Relaxed structures from a DFT study of Ru(cyclo[CCHCHCHCHCH]) adsorbed on Ru(10-15)

They can include metastable forms and reference structures, such as a clean host or a free molecule. Learned potentials proposed many of the starting structures, and made any amorphous part.

A slab (C6H5Ru81), relaxed in rev-vdW-DF2 with the first 40 atoms held:
92
Lattice="12.5651 0 0 -1.1695 10.7792 0 0 0 22.5" pbc="T T F"
Ru 6.883 0.747 6
Ru 6.591 3.442 6
Ru 6.299 6.136 6
Ru 6.006 8.831 6
Ru 0.308 0.034 6.134
Ru 0.016 2.728 6.134
Ru -0.276 5.423 6.134
Ru -0.569 8.118 6.134
Ru 4.544 1.856 6.804
Ru 4.252 4.551 6.804
Ru 3.96 7.246 6.804
Ru 3.667 9.941 6.804
Ru 10.535 1.143 6.937
Ru 10.242 3.838 6.937
Ru 9.95 6.533 6.937
Ru 9.657 9.227 6.937
Ru 2.498 0.271 7.607
Ru 2.205 2.966 7.607
Ru 1.913 5.661 7.607
Ru 1.621 8.355 7.607
Ru 8.196 2.252 7.741
Ru 7.903 4.947 7.741
Ru 7.611 7.642 7.741
Ru 7.318 10.337 7.741
Ru 0.159 1.381 8.411
Ru -0.134 4.075 8.411
Ru -0.426 6.77 8.411
Ru -0.718 9.465 8.411
Ru 6.149 0.667 8.544
Ru 5.857 3.362 8.544
Ru 5.564 6.057 8.544
Ru 5.272 8.752 8.544
Ru 10.385 2.49 9.214
Ru 10.092 5.185 9.214
Ru 9.8 7.88 9.214
Ru 9.508 10.574 9.214
Ru 3.81 1.777 9.348
Ru 3.518 4.471 9.348
Ru 3.225 7.166 9.348
Ru 2.933 9.861 9.348
Ru 8.35 0.903 10.006
Ru 8.049 3.595 10.013
Ru 7.749 6.293 10.013
Ru 7.464 8.993 10.009
Ru 1.77 0.195 10.112
Ru 1.479 2.882 10.114
Ru 1.175 5.58 10.124
Ru 0.889 8.276 10.124
Ru 6 2.014 10.789
Ru 5.713 4.703 10.783
Ru 5.42 7.41 10.776
Ru 5.121 10.099 10.788
Ru 11.964 1.298 10.941
Ru 11.685 3.993 10.932
Ru 11.395 6.692 10.938
Ru 11.099 9.384 10.931
Ru 3.627 3.132 11.647
Ru 3.314 5.813 11.63
Ru 3.042 8.501 11.645
Ru 3.922 0.421 11.654
Ru 9.626 2.414 11.741
Ru 8.751 10.479 11.74
Ru 9.359 5.035 11.76
Ru 9.055 7.867 11.765
Ru 1.567 1.533 12.329
Ru 1.309 4.205 12.333
Ru 0.989 6.924 12.338
Ru 0.72 9.646 12.332
Ru 7.545 0.82 12.465
Ru 7.27 3.463 12.478
Ru 6.664 8.945 12.47
Ru 6.965 6.21 12.554
Ru 11.896 2.669 13.09
Ru 11.555 5.357 13.114
Ru 11.273 8.031 13.113
Ru 11.025 10.723 13.089
Ru 5.293 1.891 13.215
Ru 4.422 10.05 13.215
Ru 4.945 4.578 13.291
Ru 4.641 7.34 13.268
Ru 9.333 6.454 13.778
C 7.465 6.169 14.645
H 7.616 3.995 14.918
C 6.921 4.847 14.883
C 6.592 7.288 14.933
H 7.035 8.287 15.027
C 5.235 7.113 15.343
C 5.586 4.642 15.358
C 4.695 5.77 15.38
H 3.688 5.632 15.777
H 5.315 3.706 15.851
H 4.717 7.921 15.867

A slab (C6H5Ru81), relaxed in rev-vdW-DF2 with the first 40 atoms held:
92
Lattice="12.5651 0 0 -1.1695 10.7792 0 0 0 22.5" pbc="T T F"
Ru 6.883 0.747 6
Ru 6.591 3.442 6
Ru 6.299 6.136 6
Ru 6.006 8.831 6
Ru 0.308 0.034 6.134
Ru 0.016 2.728 6.134
Ru -0.276 5.423 6.134
Ru -0.569 8.118 6.134
Ru 4.544 1.856 6.804
Ru 4.252 4.551 6.804
Ru 3.96 7.246 6.804
Ru 3.667 9.941 6.804
Ru 10.535 1.143 6.937
Ru 10.242 3.838 6.937
Ru 9.95 6.533 6.937
Ru 9.657 9.227 6.937
Ru 2.498 0.271 7.607
Ru 2.205 2.966 7.607
Ru 1.913 5.661 7.607
Ru 1.621 8.355 7.607
Ru 8.196 2.252 7.741
Ru 7.903 4.947 7.741
Ru 7.611 7.642 7.741
Ru 7.318 10.337 7.741
Ru 0.159 1.381 8.411
Ru -0.134 4.075 8.411
Ru -0.426 6.77 8.411
Ru -0.718 9.465 8.411
Ru 6.149 0.667 8.544
Ru 5.857 3.362 8.544
Ru 5.564 6.057 8.544
Ru 5.272 8.752 8.544
Ru 10.385 2.49 9.214
Ru 10.092 5.185 9.214
Ru 9.8 7.88 9.214
Ru 9.508 10.574 9.214
Ru 3.81 1.777 9.348
Ru 3.518 4.471 9.348
Ru 3.225 7.166 9.348
Ru 2.933 9.861 9.348
Ru 8.349 0.905 10.006
Ru 8.049 3.596 10.012
Ru 7.748 6.295 10.014
Ru 7.464 8.995 10.011
Ru 1.77 0.195 10.113
Ru 1.48 2.883 10.114
Ru 1.175 5.581 10.124
Ru 0.888 8.277 10.124
Ru 5.999 2.015 10.789
Ru 5.714 4.704 10.78
Ru 5.42 7.412 10.781
Ru 5.122 10.101 10.788
Ru 11.964 1.299 10.941
Ru 11.685 3.993 10.931
Ru 11.396 6.69 10.938
Ru 11.1 9.384 10.93
Ru 3.627 3.13 11.645
Ru 3.312 5.815 11.629
Ru 3.043 8.498 11.646
Ru 3.922 0.425 11.654
Ru 9.625 2.418 11.74
Ru 8.751 10.482 11.741
Ru 9.361 5.036 11.762
Ru 9.054 7.869 11.762
Ru 1.568 1.533 12.328
Ru 1.309 4.205 12.333
Ru 0.99 6.924 12.338
Ru 0.719 9.646 12.333
Ru 7.545 0.822 12.466
Ru 7.263 3.469 12.474
Ru 6.671 8.954 12.473
Ru 6.966 6.211 12.555
Ru 11.897 2.67 13.09
Ru 11.56 5.354 13.114
Ru 11.269 8.03 13.113
Ru 11.025 10.723 13.089
Ru 5.3 1.904 13.216
Ru 4.413 10.06 13.215
Ru 4.938 4.597 13.276
Ru 4.639 7.356 13.279
Ru 9.336 6.464 13.777
C 7.461 6.272 14.649
C 6.869 4.977 14.914
C 6.627 7.428 14.904
H 7.533 4.105 14.984
H 7.106 8.415 14.962
C 5.516 4.828 15.348
C 5.272 7.312 15.346
C 4.673 6.001 15.371
H 3.66 5.902 15.765
H 5.203 3.917 15.865
H 4.787 8.15 15.852

A slab (C6H5Ru81), relaxed in rev-vdW-DF2 with the first 40 atoms held:
92
Lattice="12.5651 0 0 -1.1695 10.7792 0 0 0 22.5" pbc="T T F"
Ru 6.883 0.747 6
Ru 6.591 3.442 6
Ru 6.299 6.136 6
Ru 6.006 8.831 6
Ru 0.308 0.034 6.134
Ru 0.016 2.728 6.134
Ru -0.276 5.423 6.134
Ru -0.569 8.118 6.134
Ru 4.544 1.856 6.804
Ru 4.252 4.551 6.804
Ru 3.96 7.246 6.804
Ru 3.667 9.941 6.804
Ru 10.535 1.143 6.937
Ru 10.242 3.838 6.937
Ru 9.95 6.533 6.937
Ru 9.657 9.227 6.937
Ru 2.498 0.271 7.607
Ru 2.205 2.966 7.607
Ru 1.913 5.661 7.607
Ru 1.621 8.355 7.607
Ru 8.196 2.252 7.741
Ru 7.903 4.947 7.741
Ru 7.611 7.642 7.741
Ru 7.318 10.337 7.741
Ru 0.159 1.381 8.411
Ru -0.134 4.075 8.411
Ru -0.426 6.77 8.411
Ru -0.718 9.465 8.411
Ru 6.149 0.667 8.544
Ru 5.857 3.362 8.544
Ru 5.564 6.057 8.544
Ru 5.272 8.752 8.544
Ru 10.385 2.49 9.214
Ru 10.092 5.185 9.214
Ru 9.8 7.88 9.214
Ru 9.508 10.574 9.214
Ru 3.81 1.777 9.348
Ru 3.518 4.471 9.348
Ru 3.225 7.166 9.348
Ru 2.933 9.861 9.348
Ru 8.339 0.908 10.001
Ru 8.038 3.594 10.022
Ru 7.749 6.297 10.021
Ru 7.472 8.989 10.002
Ru 1.773 0.187 10.109
Ru 1.469 2.884 10.119
Ru 1.173 5.579 10.122
Ru 0.891 8.276 10.111
Ru 6.007 2.023 10.799
Ru 5.722 4.706 10.782
Ru 5.4 7.419 10.789
Ru 5.123 10.098 10.796
Ru 11.977 1.292 10.928
Ru 11.698 3.984 10.937
Ru 11.39 6.685 10.927
Ru 11.09 9.383 10.94
Ru 3.625 3.114 11.617
Ru 3.317 5.83 11.624
Ru 3.043 8.505 11.65
Ru 3.931 0.426 11.656
Ru 9.34 5.167 11.736
Ru 9.049 7.795 11.73
Ru 8.75 10.503 11.737
Ru 9.653 2.351 11.782
Ru 1.61 1.511 12.329
Ru 1.296 4.224 12.333
Ru 1.003 6.946 12.334
Ru 0.703 9.615 12.322
Ru 7.539 0.795 12.475
Ru 6.971 6.241 12.531
Ru 6.681 8.938 12.451
Ru 7.274 3.521 12.653
Ru 11.905 2.626 13.108
Ru 11.538 5.309 13.103
Ru 11.318 8.028 13.083
Ru 11.024 10.75 13.085
Ru 5.277 1.893 13.227
Ru 4.875 4.608 13.25
Ru 4.682 7.343 13.239
Ru 4.438 10.018 13.223
Ru 9.672 3.817 13.802
C 7.906 4.483 14.568
C 7.703 5.938 14.584
H 8.586 6.573 14.688
C 6.431 6.502 14.932
C 6.811 3.641 14.966
C 5.308 5.64 15.233
H 7.019 2.632 15.335
C 5.507 4.212 15.284
H 6.407 7.542 15.272
H 4.448 6.064 15.761
H 4.8 3.605 15.856

A slab (C6H5Ru81), relaxed in rev-vdW-DF2 with the first 40 atoms held:
92
Lattice="12.5651 0 0 -1.1695 10.7792 0 0 0 22.5" pbc="T T F"
Ru 6.883 0.747 6
Ru 6.591 3.442 6
Ru 6.299 6.136 6
Ru 6.006 8.831 6
Ru 0.308 0.034 6.134
Ru 0.016 2.728 6.134
Ru -0.276 5.423 6.134
Ru -0.569 8.118 6.134
Ru 4.544 1.856 6.804
Ru 4.252 4.551 6.804
Ru 3.96 7.246 6.804
Ru 3.667 9.941 6.804
Ru 10.535 1.143 6.937
Ru 10.242 3.838 6.937
Ru 9.95 6.533 6.937
Ru 9.657 9.227 6.937
Ru 2.498 0.271 7.607
Ru 2.205 2.966 7.607
Ru 1.913 5.661 7.607
Ru 1.621 8.355 7.607
Ru 8.196 2.252 7.741
Ru 7.903 4.947 7.741
Ru 7.611 7.642 7.741
Ru 7.318 10.337 7.741
Ru 0.159 1.381 8.411
Ru -0.134 4.075 8.411
Ru -0.426 6.77 8.411
Ru -0.718 9.465 8.411
Ru 6.149 0.667 8.544
Ru 5.857 3.362 8.544
Ru 5.564 6.057 8.544
Ru 5.272 8.752 8.544
Ru 10.385 2.49 9.214
Ru 10.092 5.185 9.214
Ru 9.8 7.88 9.214
Ru 9.508 10.574 9.214
Ru 3.81 1.777 9.348
Ru 3.518 4.471 9.348
Ru 3.225 7.166 9.348
Ru 2.933 9.861 9.348
Ru 8.341 0.901 10.002
Ru 8.057 3.6 10.003
Ru 7.747 6.291 10.023
Ru 7.454 8.994 10.02
Ru 1.769 0.191 10.119
Ru 1.477 2.893 10.107
Ru 1.178 5.579 10.111
Ru 0.882 8.277 10.122
Ru 6.001 2.017 10.796
Ru 5.696 4.696 10.791
Ru 5.43 7.409 10.783
Ru 5.131 10.093 10.797
Ru 11.979 1.307 10.926
Ru 11.67 3.993 10.941
Ru 11.392 6.693 10.926
Ru 11.109 9.397 10.938
Ru 3.324 5.796 11.619
Ru 3.032 8.519 11.62
Ru 3.933 0.424 11.654
Ru 9.63 2.395 11.738
Ru 3.628 3.121 11.651
Ru 9.339 5.106 11.728
Ru 9.06 7.736 11.737
Ru 8.767 10.553 11.782
Ru 1.617 1.562 12.322
Ru 1.272 4.23 12.327
Ru 1.017 6.904 12.329
Ru 0.706 9.622 12.336
Ru 7.535 0.844 12.472
Ru 7.273 3.489 12.452
Ru 6.971 6.187 12.534
Ru 6.69 8.905 12.656
Ru 11.901 2.637 13.086
Ru 11.606 5.371 13.085
Ru 11.245 8.065 13.102
Ru 11.025 10.772 13.108
Ru 5.315 1.946 13.223
Ru 4.983 4.602 13.236
Ru 4.388 10.058 13.227
Ru 4.577 7.329 13.252
Ru 9.106 9.12 13.8
C 7.57 6.653 14.606
C 7.517 8.12 14.573
H 8.547 6.179 14.725
C 6.406 5.894 14.966
C 6.294 8.778 14.95
H 6.551 4.864 15.315
C 5.159 6.559 15.268
C 5.101 7.998 15.271
H 6.336 9.807 15.32
H 4.381 5.995 15.79
H 4.293 8.485 15.826

A slab (C6H5Ru81), relaxed in rev-vdW-DF2 with the first 40 atoms held:
92
Lattice="12.5651 0 0 -1.1695 10.7792 0 0 0 22.5" pbc="T T F"
Ru 6.883 0.747 6
Ru 6.591 3.442 6
Ru 6.299 6.136 6
Ru 6.006 8.831 6
Ru 0.308 0.034 6.134
Ru 0.016 2.728 6.134
Ru -0.276 5.423 6.134
Ru -0.569 8.118 6.134
Ru 4.544 1.856 6.804
Ru 4.252 4.551 6.804
Ru 3.96 7.246 6.804
Ru 3.667 9.941 6.804
Ru 10.535 1.143 6.937
Ru 10.242 3.838 6.937
Ru 9.95 6.533 6.937
Ru 9.657 9.227 6.937
Ru 2.498 0.271 7.607
Ru 2.205 2.966 7.607
Ru 1.913 5.661 7.607
Ru 1.621 8.355 7.607
Ru 8.196 2.252 7.741
Ru 7.903 4.947 7.741
Ru 7.611 7.642 7.741
Ru 7.318 10.337 7.741
Ru 0.159 1.381 8.411
Ru -0.134 4.075 8.411
Ru -0.426 6.77 8.411
Ru -0.718 9.465 8.411
Ru 6.149 0.667 8.544
Ru 5.857 3.362 8.544
Ru 5.564 6.057 8.544
Ru 5.272 8.752 8.544
Ru 10.385 2.49 9.214
Ru 10.092 5.185 9.214
Ru 9.8 7.88 9.214
Ru 9.508 10.574 9.214
Ru 3.81 1.777 9.348
Ru 3.518 4.471 9.348
Ru 3.225 7.166 9.348
Ru 2.933 9.861 9.348
Ru 8.348 0.898 10.008
Ru 8.045 3.604 10.011
Ru 7.751 6.301 10.009
Ru 7.467 8.986 10.006
Ru 1.771 0.188 10.119
Ru 1.464 2.888 10.122
Ru 1.185 5.582 10.128
Ru 0.885 8.28 10.123
Ru 6.004 2.022 10.795
Ru 5.715 4.702 10.797
Ru 5.414 7.412 10.802
Ru 5.121 10.09 10.802
Ru 11.684 4.017 10.919
Ru 11.087 9.383 10.941
Ru 11.986 1.299 10.954
Ru 11.384 6.68 10.96
Ru 3.931 0.42 11.648
Ru 3.628 3.122 11.645
Ru 3.043 8.508 11.645
Ru 9.641 2.349 11.695
Ru 9.332 5.166 11.741
Ru 3.343 5.814 11.652
Ru 9.047 7.805 11.736
Ru 8.755 10.489 11.717
Ru 1.625 1.512 12.318
Ru 1.289 4.248 12.327
Ru 1.008 6.94 12.333
Ru 0.673 9.632 12.345
Ru 7.537 0.803 12.475
Ru 6.958 6.213 12.482
Ru 6.677 8.902 12.474
Ru 7.274 3.499 12.568
Ru 11.883 2.668 13.129
Ru 11.5 5.335 13.119
Ru 11.317 8.04 13.102
Ru 12.179 0.012 13.169
Ru 5.32 1.942 13.232
Ru 5.031 4.628 13.236
Ru 4.727 7.325 13.237
Ru 4.437 10.016 13.236
Ru 9.508 3.66 13.84
C 11.432 1.229 14.708
H 9.318 0.639 14.77
C 10.024 1.438 15.017
C -0.224 2.259 15.205
H 0.836 2.054 15.362
C 11.803 3.527 15.58
C 9.549 2.547 15.76
H -0.073 4.341 15.827
C 10.412 3.683 15.891
H 8.553 2.534 16.207
H 10.087 4.572 16.435
